Relaxed structures from a DFT study of these cases:
- the reaction Al(hfac)* + F* + Hhfac(g) → Al(hfac)2* + HF(g) at a top Al atom (originally bonded to 3 F and 3 O) on fluorinated α-Al2O3(0001), with 10.2 F per nm²
- the reaction Al(hfac)2* + F* → Al vacancy + AlF(hfac)2(g) at a top Al atom (originally bonded to 3 F and 3 O) on fluorinated α-Al2O3(0001), with 10.2 F per nm²
- the reaction Al* + 3 F* → Al vacancy + AlF3(g) at a top Al atom (originally bonded to 3 F and 3 O) on fluorinated α-Al2O3(0001), with 10.2 F per nm²
- the reaction Al* + 3 F* + 2 Hhfac(g) → Al vacancy + AlF(hfac)2(g) + 2 HF(g) at a top Al atom (originally bonded to 3 F and 3 O) on fluorinated α-Al2O3(0001), with 10.2 F per nm²
- a top Al atom (originally bonded to 3 F and 3 O) carrying 1 hfac (the surface has 1 F fewer) on fluorinated α-Al2O3(0001), with 10.2 F per nm²
- a top Al atom (originally bonded to 3 F and 3 O) carrying 2 hfac (the surface has 2 F fewer) on fluorinated α-Al2O3(0001), with 10.2 F per nm²

They can include metastable forms and reference structures, such as a clean host or a free molecule. Learned potentials proposed many of the starting structures, and made any amorphous part.

A slab (Al56C10F38H2O74), relaxed in r2SCAN+rVV10 with the first 42 atoms held:
180
Lattice="12.5758 0 0 -6.2879 10.891 0 0 0 30" pbc="T T F"
F 8.126 1.446 6.001
F 3.639 3.002 6.001
F -0.848 4.56 6
F 7.23 6.113 6.001
F 2.74 7.672 6
F -1.755 9.225 6
F 6.331 10.783 6
Al 0.031 0.167 7.603
Al 8.114 1.724 7.604
Al 3.624 3.28 7.603
Al -0.867 4.836 7.604
Al 7.217 6.391 7.604
Al 2.726 7.947 7.604
Al -1.766 9.503 7.603
F 8.436 0.029 8.319
F 3.944 1.584 8.319
F -0.547 3.14 8.318
F 7.538 4.697 8.318
F 3.046 6.253 8.318
F -1.445 7.808 8.318
F 6.639 9.364 8.318
O 11.106 0.622 8.385
O 1.325 1.072 8.357
O 6.614 2.178 8.385
O 9.409 2.628 8.357
O 2.123 3.734 8.385
O 4.918 4.184 8.357
O -2.368 5.29 8.385
O 0.427 5.74 8.357
O 5.716 6.846 8.385
O -4.065 7.295 8.357
O 1.225 8.402 8.385
O 4.02 8.852 8.357
O -3.267 9.957 8.384
O -0.472 10.407 8.357
Al 5.508 1.033 9.221
Al 1.017 2.589 9.221
Al 9.102 4.145 9.221
Al 4.61 5.701 9.221
Al 0.118 7.257 9.221
Al -4.372 8.813 9.221
Al 3.712 10.369 9.221
Al 2.662 0.47 9.543
Al 10.748 2.026 9.543
Al 6.254 3.582 9.543
Al 1.768 5.138 9.543
Al -2.73 6.692 9.543
Al 5.357 8.25 9.542
Al 0.868 9.807 9.537
O 4.288 0.109 10.465
O 6.813 0.524 10.488
O 9.61 0.905 10.472
O -0.2 1.665 10.475
O 2.321 2.082 10.493
O 5.118 2.454 10.467
O 7.884 3.224 10.468
O 10.408 3.636 10.489
O 0.632 4.011 10.472
O 3.389 4.777 10.466
O 5.917 5.19 10.482
O 8.711 5.567 10.472
O -1.1 6.329 10.47
O 1.422 6.75 10.487
O 4.219 7.125 10.462
O 6.985 7.893 10.465
O -3.067 8.304 10.486
O -0.269 8.677 10.463
O 2.488 9.453 10.46
O 5.019 9.867 10.485
O -4.762 10.236 10.472
Al 0.015 0.008 11.302
Al 8.093 1.571 11.298
Al 3.612 3.125 11.303
Al -0.881 4.673 11.291
Al 7.192 6.233 11.298
Al 2.712 7.797 11.29
Al -1.779 9.344 11.277
Al 5.38 1.034 11.824
Al 0.897 2.582 11.825
Al 8.956 4.142 11.826
Al 4.479 5.698 11.825
Al -0.004 7.246 11.814
Al -4.518 8.807 11.823
Al 3.58 10.377 11.813
O 11.155 0.52 12.64
O 3.866 1.684 12.647
O 6.674 2.074 12.616
O 2.179 3.617 12.648
O 4.692 4.045 12.641
O -2.321 5.175 12.633
O 2.961 6.36 12.636
O 5.777 6.741 12.599
O 8.29 7.15 12.646
O -1.525 7.905 12.642
O 1.272 8.29 12.628
O 3.788 8.736 12.621
O -3.226 9.846 12.63
O -0.698 10.259 12.642
O 8.358 0.146 12.657
O 1.109 0.925 12.668
O 9.191 2.49 12.66
O -0.619 3.246 12.657
O 7.451 4.799 12.669
O 0.21 5.595 12.664
O 6.552 9.474 12.665
Al 2.75 0.567 13.585
Al 10.815 2.125 13.579
Al 6.292 3.674 13.621
Al 1.872 5.227 13.593
Al -2.674 6.783 13.558
Al 5.393 8.333 13.599
Al 0.932 9.911 13.559
Al 12.468 0.002 13.898
Al 7.949 1.573 13.89
Al 3.517 3.105 13.91
Al -1.004 4.667 13.879
Al 7.039 6.225 13.886
Al 2.612 7.782 13.881
Al -1.921 9.327 13.857
F 4.193 7.325 14.643
O 6.841 0.437 14.733
O 2.388 1.96 14.746
F 5.097 2.567 14.716
O 10.466 3.533 14.744
O 5.944 5.117 14.749
O 1.491 6.642 14.741
O -3.003 8.182 14.727
F 9.526 1.012 14.822
O -0.413 1.523 14.782
O 7.668 3.081 14.78
F 0.555 4.129 14.814
O 3.189 4.611 14.797
F 8.637 5.683 14.814
O -1.328 6.175 14.774
O 6.768 7.748 14.75
F -0.341 8.766 14.755
O 2.246 9.295 14.759
O 5.063 9.778 14.755
O -2.213 10.809 14.779
F -4.843 10.322 14.859
Al -0.026 7.108 15.417
Al 0.889 2.442 15.496
Al 8.958 3.997 15.501
Al -4.509 8.616 15.503
Al 3.545 10.202 15.485
Al 5.371 0.661 15.698
Al 4.492 5.369 15.747
F 3.887 6.451 16.876
O -0.296 10.265 16.948
O 4.542 1.577 16.974
F 0.923 2.775 17.105
O 5.044 4.192 17.057
F 8.948 4.226 17.124
O -0.089 7.407 17.118
F -4.486 8.654 17.139
F 3.379 10.435 17.104
F 2.15 0.352 17.522
F 7.402 1.539 17.586
C 0.462 10.184 17.941
C 3.892 1.824 18.032
C 0.515 7.736 18.195
C 4.713 4.074 18.261
F 1.444 5.579 18.398
C 2.986 0.687 18.511
C 7.241 0.623 18.556
C 0.836 9.006 18.608
F 5.97 6.044 18.69
C 3.997 2.987 18.767
F -2.561 10.497 18.809
C 0.826 6.533 19.095
F 8.36 0.512 19.245
C 5.149 5.174 19.253
F 6.285 1.077 19.392
H 1.424 9.106 19.507
F 2.273 1.015 19.584
F -0.332 6.036 19.551
H 3.561 3.037 19.753
F 4.088 5.818 19.752
F 1.58 6.866 20.142
F 5.791 4.592 20.285

A slab (Al56C10F38H2O74), relaxed in r2SCAN+rVV10 with the first 42 atoms held:
180
Lattice="12.5758 0 0 -6.2879 10.891 0 0 0 30" pbc="T T F"
F 8.126 1.446 6.001
F 3.639 3.002 6.001
F -0.848 4.56 6
F 7.23 6.113 6.001
F 2.74 7.672 6
F -1.755 9.225 6
F 6.331 10.783 6
Al 0.031 0.167 7.603
Al 8.114 1.724 7.604
Al 3.624 3.28 7.603
Al -0.867 4.836 7.604
Al 7.217 6.391 7.604
Al 2.726 7.947 7.604
Al -1.766 9.503 7.603
F 8.436 0.029 8.319
F 3.944 1.584 8.319
F -0.547 3.14 8.318
F 7.538 4.697 8.318
F 3.046 6.253 8.318
F -1.445 7.808 8.318
F 6.639 9.364 8.318
O 11.106 0.622 8.385
O 1.325 1.072 8.357
O 6.614 2.178 8.385
O 9.409 2.628 8.357
O 2.123 3.734 8.385
O 4.918 4.184 8.357
O -2.368 5.29 8.385
O 0.427 5.74 8.357
O 5.716 6.846 8.385
O -4.065 7.295 8.357
O 1.225 8.402 8.385
O 4.02 8.852 8.357
O -3.267 9.957 8.384
O -0.472 10.407 8.357
Al 5.508 1.033 9.221
Al 1.017 2.589 9.221
Al 9.102 4.145 9.221
Al 4.61 5.701 9.221
Al 0.118 7.257 9.221
Al -4.372 8.813 9.221
Al 3.712 10.369 9.221
Al 2.665 0.473 9.545
Al 10.743 2.023 9.548
Al 6.255 3.578 9.546
Al 1.765 5.135 9.54
Al -2.727 6.693 9.542
Al 5.36 8.252 9.537
Al 0.865 9.809 9.541
O 4.286 0.11 10.467
O 6.813 0.523 10.491
O 9.604 0.899 10.475
O -0.202 1.665 10.473
O 2.321 2.085 10.492
O 5.118 2.454 10.468
O 7.883 3.22 10.471
O 10.406 3.633 10.49
O 0.627 4.011 10.472
O 3.387 4.782 10.459
O 5.919 5.198 10.477
O 8.716 5.567 10.467
O -1.1 6.328 10.471
O 1.421 6.747 10.486
O 4.222 7.127 10.459
O 6.987 7.893 10.463
O -3.066 8.309 10.49
O -0.27 8.675 10.461
O 2.49 9.446 10.466
O 5.018 9.862 10.486
O -4.76 10.237 10.469
Al 0.015 0.011 11.296
Al 8.089 1.568 11.323
Al 3.612 3.128 11.306
Al -0.885 4.669 11.297
Al 7.204 6.232 11.282
Al 2.711 7.79 11.278
Al -1.775 9.347 11.289
Al 5.371 1.033 11.836
Al 0.895 2.578 11.831
Al 8.96 4.131 11.828
Al 4.484 5.701 11.804
Al -0.015 7.248 11.81
Al -4.5 8.819 11.817
Al 3.571 10.372 11.819
O 11.147 0.512 12.627
O 6.67 2.061 12.63
O 2.174 3.625 12.64
O 4.691 4.066 12.615
O -2.316 5.172 12.63
O 2.972 6.371 12.633
O 5.766 6.747 12.612
O 8.292 7.157 12.637
O -1.524 7.912 12.646
O 1.268 8.288 12.621
O 3.795 8.713 12.638
O -0.707 10.25 12.632
O 8.35 0.134 12.671
O 1.107 0.924 12.669
O 3.863 1.699 12.653
O 9.183 2.481 12.668
O -0.625 3.246 12.664
O 7.452 4.798 12.652
O 0.209 5.594 12.664
O 6.565 9.477 12.651
O -3.226 9.858 12.65
Al 2.768 0.587 13.624
Al 10.793 2.119 13.577
Al 6.287 3.662 13.608
Al 1.857 5.23 13.554
Al -2.662 6.79 13.557
Al 5.424 8.352 13.562
Al 0.914 9.899 13.568
Al 12.459 0.006 13.883
Al 7.896 1.524 13.948
Al 3.514 3.117 13.918
Al -1.011 4.654 13.894
Al 7.075 6.23 13.859
Al 2.59 7.792 13.858
Al -1.918 9.364 13.885
O 6.772 0.358 14.735
O 2.358 1.992 14.745
F 5.088 2.708 14.691
O 5.988 5.116 14.727
O 1.505 6.635 14.726
O 6.763 7.744 14.743
O -3.002 8.191 14.73
O 5.059 9.752 14.72
O -0.451 1.511 14.754
O 7.663 3.065 14.793
O 10.449 3.53 14.758
O 3.186 4.663 14.75
F 8.655 5.697 14.758
O -1.325 6.175 14.765
F 4.151 7.254 14.78
F -0.332 8.748 14.765
O 2.257 9.28 14.758
O -2.192 10.851 14.814
F 9.494 0.978 14.863
F 0.539 4.111 14.859
F -4.857 10.332 14.868
Al -0.007 7.09 15.406
Al 0.845 2.402 15.516
Al 8.941 4.011 15.495
Al 4.489 5.571 15.478
Al -4.516 8.63 15.481
Al 3.556 10.175 15.51
Al 5.419 0.522 15.963
O 4.433 1.777 16.928
O 6.875 0.914 17.148
F 0.708 2.464 17.144
F 8.816 4.478 17.067
F 4.603 5.913 17.075
O -0.013 7.3 17.117
F -4.433 8.697 17.122
O -1.208 9.873 17.072
F 3.583 10.213 17.143
F 2.875 3.959 17.478
F -0.901 4.82 17.623
F 9.364 1.935 17.69
C 4.77 2.59 17.846
F 2.696 0.128 18.013
C 7.025 1.846 17.984
C -0.894 7.122 18.039
C -1.858 9.383 18.022
C 6.043 2.755 18.366
C 3.605 3.396 18.452
C -1.768 8.06 18.509
C 8.413 1.875 18.639
C -0.864 5.708 18.629
C -2.793 10.328 18.811
H 6.247 3.516 19.101
F 2.804 2.591 19.153
F 8.595 0.755 19.342
F 4.038 4.354 19.27
F 0.281 5.527 19.297
H -2.444 7.772 19.298
F -1.881 5.47 19.449
F 4.302 0.299 19.474
F 8.567 2.915 19.458
F -3.531 9.692 19.715

A slab (Al56C10F38H2O74), relaxed in r2SCAN+rVV10 with the first 42 atoms held:
180
Lattice="12.5758 0 0 -6.2879 10.891 0 0 0 30" pbc="T T F"
F 8.126 1.446 6.001
F 3.639 3.002 6.001
F -0.848 4.56 6
F 7.23 6.113 6.001
F 2.74 7.672 6
F -1.755 9.225 6
F 6.331 10.783 6
Al 0.031 0.167 7.603
Al 8.114 1.724 7.604
Al 3.624 3.28 7.603
Al -0.867 4.836 7.604
Al 7.217 6.391 7.604
Al 2.726 7.947 7.604
Al -1.766 9.503 7.603
F 8.436 0.029 8.319
F 3.944 1.584 8.319
F -0.547 3.14 8.318
F 7.538 4.697 8.318
F 3.046 6.253 8.318
F -1.445 7.808 8.318
F 6.639 9.364 8.318
O 11.106 0.622 8.385
O 1.325 1.072 8.357
O 6.614 2.178 8.385
O 9.409 2.628 8.357
O 2.123 3.734 8.385
O 4.918 4.184 8.357
O -2.368 5.29 8.385
O 0.427 5.74 8.357
O 5.716 6.846 8.385
O -4.065 7.295 8.357
O 1.225 8.402 8.385
O 4.02 8.852 8.357
O -3.267 9.957 8.384
O -0.472 10.407 8.357
Al 5.508 1.033 9.221
Al 1.017 2.589 9.221
Al 9.102 4.145 9.221
Al 4.61 5.701 9.221
Al 0.118 7.257 9.221
Al -4.372 8.813 9.221
Al 3.712 10.369 9.221
Al 2.665 0.473 9.542
Al 10.742 2.023 9.546
Al 6.255 3.579 9.547
Al 1.766 5.136 9.541
Al -2.728 6.692 9.539
Al 5.358 8.25 9.541
Al 0.867 9.808 9.542
O 4.287 0.11 10.463
O 6.815 0.526 10.492
O 9.604 0.898 10.475
O -0.203 1.665 10.468
O 2.321 2.083 10.488
O 5.119 2.457 10.469
O 7.88 3.221 10.474
O 10.404 3.633 10.484
O 0.628 4.01 10.465
O 3.391 4.781 10.464
O 5.916 5.2 10.488
O 8.711 5.567 10.468
O -1.101 6.33 10.462
O 1.425 6.748 10.487
O 4.223 7.126 10.469
O 6.984 7.89 10.468
O -3.068 8.307 10.485
O -0.268 8.675 10.458
O 2.492 9.444 10.471
O 5.017 9.861 10.489
O -4.763 10.235 10.466
Al 0.014 0.013 11.29
Al 8.092 1.568 11.327
Al 3.61 3.126 11.305
Al -0.886 4.672 11.283
Al 7.204 6.232 11.295
Al 2.711 7.788 11.292
Al -1.775 9.345 11.281
Al 5.377 1.031 11.833
Al 0.893 2.583 11.821
Al 8.952 4.132 11.826
Al 4.485 5.7 11.819
Al -0.01 7.25 11.809
Al -4.503 8.817 11.812
Al 3.567 10.368 11.823
O 11.144 0.514 12.628
O 3.867 1.706 12.641
O 6.663 2.063 12.643
O -0.628 3.245 12.647
O 2.178 3.625 12.628
O 4.696 4.06 12.643
O -2.323 5.175 12.617
O 0.205 5.594 12.642
O 2.973 6.365 12.649
O 5.763 6.752 12.642
O 8.286 7.159 12.643
O -1.522 7.913 12.631
O 1.274 8.287 12.626
O -3.227 9.854 12.632
O -0.698 10.247 12.623
O 8.348 0.133 12.677
O 1.102 0.926 12.655
O 9.18 2.482 12.659
O 7.445 4.805 12.662
O 3.798 8.711 12.655
O 6.564 9.476 12.658
Al -2.655 6.789 13.544
Al 2.765 0.588 13.589
Al 10.79 2.125 13.566
Al 6.291 3.666 13.626
Al 1.841 5.225 13.562
Al 5.424 8.359 13.575
Al 0.915 9.893 13.583
Al 12.453 0.016 13.876
Al 3.512 3.111 13.913
Al -1.014 4.664 13.868
Al 7.072 6.236 13.886
Al 2.584 7.781 13.882
Al -1.899 9.365 13.868
Al 7.892 1.523 13.956
O 6.774 0.353 14.743
O 2.35 1.988 14.72
O 10.46 3.531 14.735
O -1.328 6.173 14.748
O 1.484 6.631 14.725
O -2.988 8.188 14.703
O 5.065 9.759 14.732
O -0.446 1.52 14.758
F 5.065 2.658 14.767
O 7.672 3.083 14.777
F 0.55 4.136 14.782
O 3.166 4.638 14.764
O 5.976 5.118 14.757
F 8.649 5.701 14.768
F 4.148 7.236 14.827
O 6.786 7.764 14.784
F -0.338 8.744 14.772
O 2.265 9.281 14.774
F -4.863 10.358 14.848
O -2.202 10.866 14.752
F 9.495 0.993 14.856
Al -4.473 8.694 15.433
Al 0.85 2.444 15.475
Al 8.96 4.013 15.484
Al 4.459 5.538 15.512
Al -0.025 7.073 15.458
Al 3.557 10.194 15.513
Al 5.357 0.618 15.892
O 4.069 1.424 17.027
O 6.692 1.417 16.983
O -1.176 9.973 17.038
F 0.749 2.77 17.072
F 8.942 4.463 17.059
F 4.445 5.746 17.135
F -0.049 7.29 17.087
O -4.072 9.104 17.073
F 3.611 10.327 17.141
F 7.379 6.809 17.751
C 6.61 1.895 18.148
F 8.979 1.985 18.067
C -3.581 8.464 18.079
C -1.226 9.311 18.088
C 4.226 1.804 18.226
F 1.101 9.712 18.344
F 2.043 1.001 18.643
C -2.321 8.566 18.599
C 7.975 7.52 18.729
C 5.429 2.127 18.837
C 7.941 2.15 18.878
C 0.019 9.333 19.01
C 2.957 1.858 19.094
F 2.448 3.088 19.126
F 7.964 3.382 19.394
F 7.03 8.231 19.351
H -2.117 7.977 19.481
F 8.518 6.676 19.597
F 0.248 8.169 19.606
F 8.066 1.284 19.897
H 5.451 2.467 19.861
F -0.23 10.242 19.98
F 3.255 1.505 20.359

A slab (Al56C10F38H2O74), relaxed in r2SCAN+rVV10 with the first 42 atoms held:
180
Lattice="12.5758 0 0 -6.2879 10.891 0 0 0 30" pbc="T T F"
F 8.126 1.446 6.001
F 3.639 3.002 6.001
F -0.848 4.56 6
F 7.23 6.113 6.001
F 2.74 7.672 6
F -1.755 9.225 6
F 6.331 10.783 6
Al 0.031 0.167 7.603
Al 8.114 1.724 7.604
Al 3.624 3.28 7.603
Al -0.867 4.836 7.604
Al 7.217 6.391 7.604
Al 2.726 7.947 7.604
Al -1.766 9.503 7.603
F 8.436 0.029 8.319
F 3.944 1.584 8.319
F -0.547 3.14 8.318
F 7.538 4.697 8.318
F 3.046 6.253 8.318
F -1.445 7.808 8.318
F 6.639 9.364 8.318
O 11.106 0.622 8.385
O 1.325 1.072 8.357
O 6.614 2.178 8.385
O 9.409 2.628 8.357
O 2.123 3.734 8.385
O 4.918 4.184 8.357
O -2.368 5.29 8.385
O 0.427 5.74 8.357
O 5.716 6.846 8.385
O -4.065 7.295 8.357
O 1.225 8.402 8.385
O 4.02 8.852 8.357
O -3.267 9.957 8.384
O -0.472 10.407 8.357
Al 5.508 1.033 9.221
Al 1.017 2.589 9.221
Al 9.102 4.145 9.221
Al 4.61 5.701 9.221
Al 0.118 7.257 9.221
Al -4.372 8.813 9.221
Al 3.712 10.369 9.221
Al 2.665 0.472 9.543
Al 10.743 2.023 9.548
Al 6.255 3.579 9.546
Al 1.765 5.136 9.538
Al -2.729 6.691 9.543
Al 5.36 8.251 9.539
Al 0.866 9.81 9.541
O 4.289 0.109 10.465
O 6.816 0.525 10.492
O 9.606 0.899 10.479
O -0.2 1.66 10.474
O 2.321 2.083 10.488
O 5.12 2.454 10.466
O 7.88 3.22 10.475
O 10.405 3.632 10.486
O 0.627 4.011 10.465
O 3.385 4.784 10.457
O 5.917 5.198 10.479
O 8.71 5.565 10.469
O -1.101 6.329 10.466
O 1.421 6.75 10.487
O 4.22 7.128 10.462
O 6.987 7.892 10.466
O -3.065 8.307 10.489
O -0.27 8.675 10.46
O 2.49 9.449 10.468
O 5.018 9.862 10.489
O -4.758 10.236 10.469
Al 0.019 0.006 11.3
Al 8.091 1.568 11.327
Al 3.613 3.127 11.296
Al -0.887 4.668 11.283
Al 7.198 6.231 11.293
Al 2.709 7.794 11.281
Al -1.773 9.349 11.283
Al 5.377 1.033 11.837
Al 0.896 2.572 11.823
Al 8.947 4.131 11.833
Al 4.479 5.703 11.807
Al -0.012 7.251 11.808
Al -4.497 8.813 11.818
Al 3.573 10.375 11.823
O 11.157 0.511 12.639
O 3.862 1.697 12.639
O 6.665 2.062 12.642
O -0.623 3.242 12.647
O 2.166 3.619 12.632
O 4.682 4.068 12.613
O -2.327 5.173 12.624
O 2.962 6.37 12.637
O 5.763 6.749 12.613
O 8.29 7.15 12.644
O -1.523 7.907 12.642
O 1.266 8.296 12.626
O 3.795 8.718 12.644
O -3.215 9.853 12.638
O -0.687 10.25 12.633
O 8.355 0.14 12.684
O 1.118 0.924 12.674
O 9.183 2.479 12.663
O 7.44 4.801 12.668
O 0.2 5.595 12.651
O 6.57 9.478 12.652
Al 2.792 0.573 13.619
Al 10.805 2.117 13.568
Al 6.27 3.667 13.634
Al 1.836 5.229 13.552
Al -2.669 6.786 13.555
Al 5.429 8.352 13.564
Al 0.919 9.917 13.589
Al 12.486 0.008 13.894
Al 3.504 3.118 13.893
Al -1.019 4.652 13.87
Al 7.061 6.225 13.881
Al 2.576 7.789 13.861
Al -1.91 9.339 13.867
Al 7.9 1.55 13.954
F 5.047 2.719 14.69
O 10.463 3.517 14.724
O 3.145 4.644 14.745
O 5.937 5.136 14.742
O 1.479 6.641 14.726
O 6.765 7.75 14.743
O -3.003 8.186 14.72
O 5.076 9.758 14.728
O 6.823 0.386 14.796
O -0.422 1.516 14.775
O 2.392 1.971 14.756
O 7.67 3.097 14.781
F 0.542 4.123 14.808
F 8.627 5.677 14.824
O -1.344 6.16 14.759
F 4.142 7.263 14.771
F -0.349 8.74 14.783
O 2.259 9.279 14.769
O -2.131 10.835 14.769
F 9.514 0.991 14.869
F -4.829 10.321 14.87
Al -0.043 7.072 15.423
Al 0.877 2.436 15.492
Al 8.974 3.985 15.511
Al 4.422 5.574 15.481
Al -4.503 8.612 15.51
Al 3.567 10.185 15.483
Al 5.421 0.46 15.989
O 5.85 1.982 16.933
F 0.903 2.722 17.104
F 9.125 4.2 17.124
F 4.198 5.946 17.063
O -0.052 7.247 17.135
F -4.474 8.595 17.142
O 0.058 10.074 17.087
F 3.535 10.228 17.126
O 3.963 0.207 17.233
F 6.451 4.584 17.439
F 1.567 5.23 17.808
F 1.258 0.189 17.904
C 5.231 2.605 17.856
F 8.121 1.165 17.97
C 0.859 9.88 18.027
C 3.47 1.015 18.061
C 0.802 7.427 18.081
C 4.01 2.257 18.401
C 5.992 3.812 18.433
C 1.269 8.628 18.533
C 1.246 6.122 18.749
C 7.671 0.226 18.792
C 2.215 0.502 18.785
H 3.536 2.88 19.14
F 7.041 3.399 19.147
F 5.217 4.548 19.228
H 1.99 8.621 19.333
F 6.616 0.719 19.48
F 0.229 5.626 19.465
F -3.76 10.291 19.476
F 1.724 1.404 19.637
F 2.29 6.29 19.557
F 2.334 10.823 19.67

A slab (Al56C10F38H2O74), relaxed in r2SCAN+rVV10 with the first 42 atoms held:
180
Lattice="12.5758 0 0 -6.2879 10.891 0 0 0 30" pbc="T T F"
F 8.126 1.446 6.001
F 3.639 3.002 6.001
F -0.848 4.56 6
F 7.23 6.113 6.001
F 2.74 7.672 6
F -1.755 9.225 6
F 6.331 10.783 6
Al 0.031 0.167 7.603
Al 8.114 1.724 7.604
Al 3.624 3.28 7.603
Al -0.867 4.836 7.604
Al 7.217 6.391 7.604
Al 2.726 7.947 7.604
Al -1.766 9.503 7.603
F 8.436 0.029 8.319
F 3.944 1.584 8.319
F -0.547 3.14 8.318
F 7.538 4.697 8.318
F 3.046 6.253 8.318
F -1.445 7.808 8.318
F 6.639 9.364 8.318
O 11.106 0.622 8.385
O 1.325 1.072 8.357
O 6.614 2.178 8.385
O 9.409 2.628 8.357
O 2.123 3.734 8.385
O 4.918 4.184 8.357
O -2.368 5.29 8.385
O 0.427 5.74 8.357
O 5.716 6.846 8.385
O -4.065 7.295 8.357
O 1.225 8.402 8.385
O 4.02 8.852 8.357
O -3.267 9.957 8.384
O -0.472 10.407 8.357
Al 5.508 1.033 9.221
Al 1.017 2.589 9.221
Al 9.102 4.145 9.221
Al 4.61 5.701 9.221
Al 0.118 7.257 9.221
Al -4.372 8.813 9.221
Al 3.712 10.369 9.221
Al 2.671 0.477 9.54
Al 10.748 2.03 9.538
Al 1.765 5.133 9.546
Al -2.729 6.694 9.539
Al 5.359 8.246 9.537
Al 0.866 9.808 9.537
Al 6.253 3.582 9.551
O 4.299 0.112 10.467
O 6.818 0.522 10.501
O 9.615 0.906 10.475
O -0.207 1.673 10.464
O 2.326 2.084 10.486
O 5.131 2.454 10.483
O 7.886 3.221 10.477
O 10.409 3.642 10.494
O 0.622 4.01 10.479
O 3.389 4.777 10.462
O 5.919 5.197 10.476
O 8.715 5.569 10.475
O -1.113 6.337 10.467
O 1.419 6.745 10.473
O 4.22 7.122 10.462
O 6.986 7.89 10.462
O -3.066 8.308 10.483
O -0.275 8.686 10.465
O 2.495 9.444 10.461
O 5.021 9.861 10.481
O -4.754 10.238 10.463
Al 0.028 0.017 11.272
Al 8.093 1.568 11.315
Al 3.609 3.126 11.324
Al -0.891 4.686 11.309
Al 7.19 6.23 11.298
Al 2.705 7.771 11.278
Al -1.785 9.355 11.281
Al 0.901 2.607 11.832
Al 8.95 4.173 11.828
Al 4.469 5.689 11.825
Al -0.022 7.244 11.807
Al -4.494 8.802 11.81
Al 3.591 10.34 11.793
Al 5.396 1.061 11.855
O 11.185 0.482 12.602
O 1.077 0.951 12.635
O 2.193 3.612 12.639
O 4.707 4.058 12.631
O 0.19 5.604 12.621
O 5.763 6.739 12.622
O 8.299 7.158 12.631
O 1.27 8.289 12.579
O 3.802 8.694 12.629
O 6.57 9.464 12.631
O -3.202 9.86 12.611
O 8.407 0.158 12.653
O 3.875 1.678 12.651
O 6.721 2.049 12.686
O 9.212 2.525 12.66
O -0.637 3.226 12.693
O 7.44 4.804 12.659
O -2.313 5.145 12.684
O 2.952 6.349 12.651
O -1.521 7.926 12.652
O -0.677 10.292 12.698
Al 10.785 2.046 13.419
Al 2.683 0.568 13.537
Al 0.963 9.897 13.489
Al 1.806 5.193 13.638
Al -2.67 6.802 13.606
Al 5.426 8.33 13.565
Al 6.299 3.664 13.667
Al 3.547 3.118 13.933
Al -0.953 4.687 13.929
Al 7.09 6.256 13.882
Al 2.577 7.757 13.85
Al -1.89 9.337 13.872
Al 6.205 10.822 13.875
Al 8.094 1.614 13.962
F 7.023 0.4 14.713
O 2.468 1.965 14.733
F 5.103 2.743 14.736
F 0.582 4.288 14.727
F 8.689 5.707 14.695
O 1.469 6.681 14.729
O 6.786 7.792 14.731
O -3.027 8.257 14.727
O 2.221 9.286 14.668
O 5.037 9.732 14.711
F -2.261 10.822 14.716
O 7.727 3.129 14.82
O 3.191 4.657 14.772
O 6.008 5.151 14.773
O -1.321 6.222 14.776
F 4.142 7.242 14.816
F -0.357 8.849 14.817
O 9.696 1.1 14.896
O -0.397 1.466 14.864
O -4.867 10.558 14.906
O 10.535 3.53 14.975
Al 3.495 10.21 15.38
Al 4.481 5.551 15.511
Al -0.023 7.152 15.49
Al -4.545 8.814 15.463
Al 8.891 4.101 15.683
Al 1.24 1.369 15.761
Al 10.926 2.068 16.033
O 0.317 2.727 16.81
F 8.739 5.05 17.033
F 3.251 10.036 17.021
O 9.507 2.649 17.091
F 4.407 5.721 17.145
F 0.017 7.413 17.109
F -4.541 8.887 17.111
O 2.179 0.932 17.265
O 11.403 0.86 17.35
F -0.929 4.885 17.529
F 6.937 3.094 17.766
C 0.765 3.287 17.875
C 2.518 1.693 18.209
C 9.075 2.205 18.228
F 4.701 0.837 18.285
C 10.828 0.58 18.442
C 1.909 2.909 18.543
C -0.16 4.347 18.474
F 5.625 9.375 18.504
C 7.778 2.828 18.764
C 9.699 1.222 18.955
C 3.666 1.14 19.067
F 0.503 5.29 19.118
C 5.254 10.387 19.258
H 2.258 3.481 19.388
F -0.981 3.72 19.351
F 8.045 3.942 19.439
F 7.176 1.972 19.601
F 3.262 0.04 19.699
F 0.071 0.072 19.788
H 9.271 0.888 19.885
F 4.068 2.034 19.979
F 4.496 9.945 20.262
